Relaxed structures from a DFT study of atomic O adsorbed on Ru(0001) precovered with 1.9 chd per nm²

They can include metastable forms and reference structures, such as a clean host or a free molecule. Learned potentials proposed many of the starting structures, and made any amorphous part.

A slab (C18H24ORu100), relaxed in rev-vdW-DF2 with the first 50 atoms held:
143
Lattice="13.5531 0 0 -6.7765 11.7373 0 0 0 22.5" pbc="T T F"
Ru 0 1.565 6
Ru 2.711 1.565 6
Ru 5.421 1.565 6
Ru 8.132 1.565 6
Ru 10.842 1.565 6
Ru -1.355 3.912 6
Ru 1.355 3.912 6
Ru 4.066 3.912 6
Ru 6.777 3.912 6
Ru 9.487 3.912 6
Ru -2.711 6.26 6
Ru 0 6.26 6
Ru 2.711 6.26 6
Ru 5.421 6.26 6
Ru 8.132 6.26 6
Ru -4.066 8.607 6
Ru -1.355 8.607 6
Ru 1.355 8.607 6
Ru 4.066 8.607 6
Ru 6.776 8.607 6
Ru -5.421 10.955 6
Ru -2.711 10.955 6
Ru 0 10.955 6
Ru 2.711 10.955 6
Ru 5.421 10.955 6
Ru 1.355 0.782 8.138
Ru 4.066 0.782 8.138
Ru 6.777 0.782 8.138
Ru 9.487 0.782 8.138
Ru 12.198 0.782 8.138
Ru 0 3.13 8.138
Ru 2.711 3.13 8.138
Ru 5.421 3.13 8.138
Ru 8.132 3.13 8.138
Ru 10.843 3.13 8.138
Ru -1.355 5.477 8.138
Ru 1.355 5.477 8.138
Ru 4.066 5.477 8.138
Ru 6.777 5.477 8.138
Ru 9.487 5.477 8.138
Ru -2.711 7.825 8.138
Ru 0 7.825 8.138
Ru 2.711 7.825 8.138
Ru 5.421 7.825 8.138
Ru 8.132 7.825 8.138
Ru -4.066 10.172 8.138
Ru -1.355 10.172 8.138
Ru 1.355 10.172 8.138
Ru 4.066 10.172 8.138
Ru 6.777 10.172 8.138
Ru 4.07 8.609 10.223
Ru 0 1.575 10.264
Ru 2.699 1.561 10.261
Ru 5.429 1.568 10.275
Ru 8.129 1.571 10.26
Ru 10.838 1.568 10.271
Ru -1.362 3.917 10.265
Ru 1.365 3.906 10.262
Ru 4.069 3.903 10.262
Ru 6.776 3.908 10.275
Ru 9.485 3.905 10.267
Ru -2.704 6.26 10.278
Ru -0.004 6.263 10.271
Ru 2.717 6.275 10.291
Ru 5.418 6.268 10.278
Ru 8.131 6.26 10.3
Ru -4.06 8.607 10.264
Ru -1.36 8.602 10.26
Ru 1.358 8.607 10.288
Ru 6.771 8.609 10.293
Ru -2.711 10.944 10.275
Ru 2.717 10.946 10.285
Ru 5.413 10.942 10.299
Ru -5.414 10.953 10.261
Ru -0.002 10.96 10.275
Ru 4.115 0.761 12.308
Ru 6.81 0.761 12.328
Ru 9.483 0.751 12.332
Ru 12.154 0.752 12.313
Ru 8.153 3.102 12.326
Ru 1.353 5.531 12.309
Ru 6.777 5.493 12.341
Ru 9.486 5.478 12.339
Ru 8.125 7.813 12.343
Ru -2.701 7.857 12.326
Ru 0.021 7.858 12.332
Ru -1.332 10.16 12.33
Ru 1.301 10.206 12.336
Ru 1.388 0.76 12.374
Ru -0.039 3.125 12.373
Ru 5.466 3.121 12.404
Ru 10.846 3.076 12.372
Ru 2.715 3.162 12.373
Ru 4.027 5.444 12.356
Ru -1.369 5.515 12.397
Ru 2.627 7.798 12.397
Ru 5.468 7.78 12.388
Ru -4.015 10.202 12.376
Ru 4.045 10.24 12.398
Ru 6.8 10.168 12.396
O 4.048 8.598 13.546
C 3.191 3.655 14.448
H 6.607 5.261 14.39
H 9.746 5.391 14.354
H 8.088 8.139 14.397
C 1.631 0.158 14.455
C 4.338 2.77 14.496
C 11.432 2.83 14.461
C -0.693 3.267 14.451
C -0.507 4.703 14.495
C 3.538 5.108 14.454
C -4.061 10.867 14.457
C -6.483 11.348 14.505
C 5.683 3.258 14.586
C -1.605 5.622 14.577
C 6.818 9.94 14.579
H 13.015 0.291 14.731
H 4.164 1.71 14.726
H 11.337 1.761 14.722
H 0.495 5.087 14.728
H 2.662 5.733 14.701
H -3.081 11.311 14.702
H 5.792 9.669 14.849
H 6.425 2.507 14.878
H -1.33 6.639 14.876
H 1.792 1.101 14.998
H 0.048 2.666 15.001
H 2.3 3.322 15.003
C 5.956 4.659 15.101
C -2.958 5.152 15.078
C 7.889 9.003 15.107
H 9.518 3.291 15.393
C 10.556 3.661 15.401
C 4.688 5.454 15.401
H 4.893 6.536 15.381
H -3.509 8.983 15.401
C -4.343 9.704 15.412
H 6.602 4.598 15.997
H -3.251 5.753 15.958
H 7.505 8.48 16.003
H 10.941 3.524 16.434
H 4.361 5.207 16.434
H -4.4 10.118 16.441

A slab (C18H24ORu100), relaxed in rev-vdW-DF2 with the first 50 atoms held:
143
Lattice="13.5531 0 0 -6.7765 11.7373 0 0 0 22.5" pbc="T T F"
Ru 0 1.565 6
Ru 2.711 1.565 6
Ru 5.421 1.565 6
Ru 8.132 1.565 6
Ru 10.842 1.565 6
Ru -1.355 3.912 6
Ru 1.355 3.912 6
Ru 4.066 3.912 6
Ru 6.777 3.912 6
Ru 9.487 3.912 6
Ru -2.711 6.26 6
Ru 0 6.26 6
Ru 2.711 6.26 6
Ru 5.421 6.26 6
Ru 8.132 6.26 6
Ru -4.066 8.607 6
Ru -1.355 8.607 6
Ru 1.355 8.607 6
Ru 4.066 8.607 6
Ru 6.776 8.607 6
Ru -5.421 10.955 6
Ru -2.711 10.955 6
Ru 0 10.955 6
Ru 2.711 10.955 6
Ru 5.421 10.955 6
Ru 1.355 0.782 8.138
Ru 4.066 0.782 8.138
Ru 6.777 0.782 8.138
Ru 9.487 0.782 8.138
Ru 12.198 0.782 8.138
Ru 0 3.13 8.138
Ru 2.711 3.13 8.138
Ru 5.421 3.13 8.138
Ru 8.132 3.13 8.138
Ru 10.843 3.13 8.138
Ru -1.355 5.477 8.138
Ru 1.355 5.477 8.138
Ru 4.066 5.477 8.138
Ru 6.777 5.477 8.138
Ru 9.487 5.477 8.138
Ru -2.711 7.825 8.138
Ru 0 7.825 8.138
Ru 2.711 7.825 8.138
Ru 5.421 7.825 8.138
Ru 8.132 7.825 8.138
Ru -4.066 10.172 8.138
Ru -1.355 10.172 8.138
Ru 1.355 10.172 8.138
Ru 4.066 10.172 8.138
Ru 6.777 10.172 8.138
Ru 4.062 8.608 10.218
Ru 0.001 1.573 10.26
Ru 2.707 1.575 10.284
Ru 5.414 1.573 10.27
Ru 8.138 1.566 10.281
Ru 10.84 1.572 10.277
Ru -1.369 3.9 10.29
Ru 1.35 3.909 10.255
Ru 4.067 3.891 10.26
Ru 6.777 3.915 10.275
Ru 9.483 3.921 10.259
Ru 2.731 6.25 10.287
Ru -2.711 6.269 10.251
Ru 0.005 6.265 10.281
Ru 5.417 6.267 10.301
Ru 8.144 6.259 10.267
Ru -4.058 8.611 10.252
Ru -1.35 8.616 10.265
Ru 1.353 8.599 10.27
Ru 6.771 8.606 10.283
Ru -0.008 10.949 10.277
Ru 2.711 10.945 10.303
Ru 5.415 10.948 10.289
Ru -5.419 10.961 10.274
Ru -2.709 10.96 10.277
Ru 9.524 0.733 12.322
Ru 12.205 0.749 12.331
Ru 1.332 0.762 12.328
Ru 4.024 0.761 12.314
Ru 6.796 0.81 12.323
Ru 0.002 3.098 12.32
Ru 5.479 3.143 12.345
Ru 8.129 3.113 12.342
Ru -1.349 5.501 12.316
Ru 1.358 5.499 12.316
Ru 6.803 5.541 12.308
Ru -2.733 7.846 12.307
Ru 0.03 7.824 12.339
Ru 8.113 7.855 12.325
Ru -4.097 10.158 12.322
Ru 6.836 10.207 12.338
Ru 10.835 3.092 12.44
Ru 4.112 5.439 12.436
Ru 2.704 7.789 12.359
Ru 5.506 7.797 12.398
Ru 1.332 10.179 12.422
Ru 4.081 10.248 12.396
Ru 2.665 3.102 12.486
Ru 9.494 5.538 12.475
Ru -1.39 10.234 12.474
O 4.085 8.613 13.558
H 6.722 1.1 14.23
H -1.146 5.605 14.226
C 9.473 3.457 14.332
C 4.486 4.095 14.335
H 1.169 5.571 14.264
C 0.261 9.193 14.377
H 8.645 2.728 14.482
C 3.429 3.102 14.518
H 5.537 3.735 14.462
C 9.135 4.87 14.51
H 0.453 8.105 14.512
C -1.112 9.641 14.542
C 10.818 3.002 14.613
C 2.068 3.533 14.605
C 4.221 5.486 14.609
C -3.373 5.845 14.584
C 1.357 10.106 14.597
C -1.388 11.045 14.578
H 10.916 1.95 14.903
H 3.714 2.102 14.86
H 8.13 5.116 14.864
H 5.088 6.104 14.869
H -3.672 6.833 14.946
H -1.865 8.915 14.862
H 2.315 9.641 14.859
H -2.394 11.321 14.911
C 6.489 0.272 14.987
H 1.355 2.783 14.961
C 1.763 4.963 15.024
C -1.976 5.407 14.99
H 8.628 0.325 15.365
H -0.834 3.611 15.425
C -1.883 3.946 15.433
C 2.989 5.78 15.435
H 2.76 6.857 15.4
C 1.021 11.338 15.409
H 6.109 0.907 15.81
H -1.622 6.072 15.801
H 1.036 4.938 15.858
H -2.227 3.885 16.487
H 3.227 5.541 16.492
H 0.925 11.03 16.471

A slab (C18H24ORu100), relaxed in rev-vdW-DF2 with the first 50 atoms held:
143
Lattice="13.5531 0 0 -6.7765 11.7373 0 0 0 22.5" pbc="T T F"
Ru 0 1.565 6
Ru 2.711 1.565 6
Ru 5.421 1.565 6
Ru 8.132 1.565 6
Ru 10.842 1.565 6
Ru -1.355 3.912 6
Ru 1.355 3.912 6
Ru 4.066 3.912 6
Ru 6.777 3.912 6
Ru 9.487 3.912 6
Ru -2.711 6.26 6
Ru 0 6.26 6
Ru 2.711 6.26 6
Ru 5.421 6.26 6
Ru 8.132 6.26 6
Ru -4.066 8.607 6
Ru -1.355 8.607 6
Ru 1.355 8.607 6
Ru 4.066 8.607 6
Ru 6.776 8.607 6
Ru -5.421 10.955 6
Ru -2.711 10.955 6
Ru 0 10.955 6
Ru 2.711 10.955 6
Ru 5.421 10.955 6
Ru 1.355 0.782 8.138
Ru 4.066 0.782 8.138
Ru 6.777 0.782 8.138
Ru 9.487 0.782 8.138
Ru 12.198 0.782 8.138
Ru 0 3.13 8.138
Ru 2.711 3.13 8.138
Ru 5.421 3.13 8.138
Ru 8.132 3.13 8.138
Ru 10.843 3.13 8.138
Ru -1.355 5.477 8.138
Ru 1.355 5.477 8.138
Ru 4.066 5.477 8.138
Ru 6.777 5.477 8.138
Ru 9.487 5.477 8.138
Ru -2.711 7.825 8.138
Ru 0 7.825 8.138
Ru 2.711 7.825 8.138
Ru 5.421 7.825 8.138
Ru 8.132 7.825 8.138
Ru -4.066 10.172 8.138
Ru -1.355 10.172 8.138
Ru 1.355 10.172 8.138
Ru 4.066 10.172 8.138
Ru 6.777 10.172 8.138
Ru 4.059 8.613 10.219
Ru -0.004 1.571 10.257
Ru 2.71 1.564 10.273
Ru 5.414 1.565 10.253
Ru 8.131 1.568 10.285
Ru 10.839 1.572 10.276
Ru -1.354 3.911 10.254
Ru 1.358 3.908 10.28
Ru 4.062 3.909 10.254
Ru 6.77 3.914 10.274
Ru 9.489 3.907 10.264
Ru -2.726 6.259 10.289
Ru 0.005 6.265 10.285
Ru 2.709 6.268 10.263
Ru 5.416 6.279 10.28
Ru 8.149 6.261 10.282
Ru -4.059 8.613 10.258
Ru -1.355 8.611 10.266
Ru 1.351 8.609 10.271
Ru 6.77 8.607 10.284
Ru -5.42 10.961 10.275
Ru -2.711 10.954 10.284
Ru -0.012 10.951 10.285
Ru 2.71 10.952 10.311
Ru 5.413 10.951 10.288
Ru 12.203 0.744 12.331
Ru 1.324 0.766 12.323
Ru 4.02 0.762 12.313
Ru 6.804 0.818 12.331
Ru 9.521 0.76 12.332
Ru -0.008 3.103 12.313
Ru 8.113 3.149 12.344
Ru -1.336 5.49 12.325
Ru 1.37 5.503 12.324
Ru 6.76 5.549 12.305
Ru -2.736 7.846 12.323
Ru 0.033 7.821 12.343
Ru 8.112 7.852 12.333
Ru -4.1 10.158 12.329
Ru 6.835 10.206 12.337
Ru 2.68 3.128 12.401
Ru 5.412 3.162 12.355
Ru 4.106 5.454 12.352
Ru 2.699 7.79 12.363
Ru 5.494 7.812 12.389
Ru 1.33 10.189 12.428
Ru 4.079 10.256 12.404
Ru 10.882 3.103 12.464
Ru 9.46 5.497 12.451
Ru -1.393 10.232 12.477
O 4.078 8.614 13.562
H 6.674 1.081 14.238
H -1.118 5.634 14.23
C 9.092 4.166 14.335
C 4.972 3.608 14.436
C 4.673 5.072 14.428
H 1.611 5.315 14.403
C 0.315 9.185 14.37
C 3.795 2.759 14.477
C 10.145 3.163 14.507
H 8.045 3.816 14.487
H 0.539 8.102 14.503
C -1.07 9.596 14.537
C 2.469 3.29 14.584
C -2.04 3.576 14.572
C 9.379 5.556 14.621
C 1.382 10.126 14.605
C -1.388 10.988 14.594
H 3.933 1.692 14.699
H 5.58 5.661 14.667
H 9.858 2.171 14.867
H 1.705 2.561 14.879
H -1.333 2.821 14.931
H 8.523 6.173 14.917
H -1.802 8.848 14.852
H 2.352 9.689 14.867
H -2.4 11.223 14.938
C 6.46 0.247 14.998
H 5.836 3.254 15.019
C -1.712 5.002 14.981
C 2.25 4.697 15.11
H 8.593 0.356 15.384
C 3.546 5.46 15.389
C -2.925 5.813 15.436
H 3.37 6.548 15.363
H -2.683 6.889 15.436
C 1.007 11.345 15.419
H 6.067 0.872 15.821
H -0.957 4.966 15.789
H 1.627 4.651 16.024
H 3.879 5.21 16.418
H -3.146 5.542 16.489
H 0.916 11.029 16.479

A slab (C18H24ORu100), relaxed in rev-vdW-DF2 with the first 50 atoms held:
143
Lattice="13.5531 0 0 -6.7765 11.7373 0 0 0 22.5" pbc="T T F"
Ru 0 1.565 6
Ru 2.711 1.565 6
Ru 5.421 1.565 6
Ru 8.132 1.565 6
Ru 10.842 1.565 6
Ru -1.355 3.912 6
Ru 1.355 3.912 6
Ru 4.066 3.912 6
Ru 6.777 3.912 6
Ru 9.487 3.912 6
Ru -2.711 6.26 6
Ru 0 6.26 6
Ru 2.711 6.26 6
Ru 5.421 6.26 6
Ru 8.132 6.26 6
Ru -4.066 8.607 6
Ru -1.355 8.607 6
Ru 1.355 8.607 6
Ru 4.066 8.607 6
Ru 6.776 8.607 6
Ru -5.421 10.955 6
Ru -2.711 10.955 6
Ru 0 10.955 6
Ru 2.711 10.955 6
Ru 5.421 10.955 6
Ru 1.355 0.782 8.138
Ru 4.066 0.782 8.138
Ru 6.777 0.782 8.138
Ru 9.487 0.782 8.138
Ru 12.198 0.782 8.138
Ru 0 3.13 8.138
Ru 2.711 3.13 8.138
Ru 5.421 3.13 8.138
Ru 8.132 3.13 8.138
Ru 10.843 3.13 8.138
Ru -1.355 5.477 8.138
Ru 1.355 5.477 8.138
Ru 4.066 5.477 8.138
Ru 6.777 5.477 8.138
Ru 9.487 5.477 8.138
Ru -2.711 7.825 8.138
Ru 0 7.825 8.138
Ru 2.711 7.825 8.138
Ru 5.421 7.825 8.138
Ru 8.132 7.825 8.138
Ru -4.066 10.172 8.138
Ru -1.355 10.172 8.138
Ru 1.355 10.172 8.138
Ru 4.066 10.172 8.138
Ru 6.777 10.172 8.138
Ru 1.355 8.611 10.238
Ru 5.418 10.962 10.243
Ru -0.013 1.566 10.264
Ru 2.713 1.589 10.275
Ru 5.417 1.571 10.273
Ru 8.116 1.559 10.276
Ru 10.848 1.57 10.285
Ru -1.355 3.913 10.262
Ru 1.348 3.92 10.261
Ru 4.059 3.91 10.264
Ru 6.783 3.935 10.281
Ru 9.489 3.914 10.251
Ru 0.003 6.249 10.287
Ru 5.435 6.244 10.273
Ru -2.715 6.259 10.285
Ru 2.705 6.263 10.283
Ru 8.143 6.264 10.261
Ru -4.061 8.607 10.274
Ru -1.357 8.626 10.29
Ru 4.057 8.625 10.271
Ru 6.787 8.622 10.285
Ru -5.425 10.945 10.294
Ru 2.707 10.945 10.283
Ru -2.705 10.955 10.281
Ru 0.009 10.958 10.264
Ru 1.394 0.787 12.319
Ru 4.041 0.805 12.31
Ru 9.471 0.81 12.308
Ru 5.427 3.122 12.315
Ru 8.15 3.1 12.328
Ru 10.839 3.101 12.318
Ru -1.367 5.489 12.314
Ru 1.383 5.501 12.345
Ru 4.081 5.517 12.307
Ru -2.688 7.828 12.326
Ru 0 7.794 12.33
Ru 2.751 7.833 12.316
Ru 5.373 7.802 12.3
Ru -4.085 10.163 12.336
Ru 6.741 0.822 12.354
Ru 12.169 0.851 12.381
Ru 6.756 5.515 12.438
Ru 8.114 7.873 12.355
Ru 4.035 10.144 12.386
Ru 6.853 10.128 12.393
Ru -1.388 10.206 12.443
Ru -0.038 3.123 12.471
Ru 2.751 3.17 12.461
Ru 9.537 5.466 12.476
Ru 1.416 10.152 12.476
O 5.443 10.961 13.553
H 1.258 0.481 14.203
H 8.152 2.821 14.236
H 0.031 7.536 14.233
C 7.728 6.463 14.349
C -0.374 11.167 14.338
C 1.842 4.113 14.379
H 6.185 0.515 14.477
C 0.431 3.749 14.521
C 9.12 6.051 14.524
H 7.512 7.544 14.502
C 1.018 10.757 14.52
C 0.052 2.374 14.585
C 2.862 3.118 14.628
C 9.441 4.66 14.581
H 2.102 5.174 14.559
C 6.66 5.524 14.611
C 1.335 9.365 14.585
C -1.442 10.233 14.616
H -0.961 2.169 14.941
H 3.838 3.511 14.938
H 10.448 4.415 14.936
H -0.258 4.524 14.872
H 5.703 5.968 14.909
H -3.723 6.801 14.881
H 2.343 9.117 14.93
H -2.399 10.677 14.915
H 1.735 11.505 14.87
C 1.079 1.324 14.963
C 8.368 3.663 14.983
C 0.261 8.372 14.984
H 3.202 1.106 15.338
H 6.238 3.533 15.342
C 2.429 1.891 15.402
C 7.039 4.291 15.404
H -1.867 8.258 15.38
C -1.059 9.009 15.42
H 0.651 0.694 15.765
H 8.768 3.041 15.807
H 0.662 7.74 15.8
H 2.355 2.174 16.473
H 7.114 4.586 16.471
H -0.963 9.316 16.482
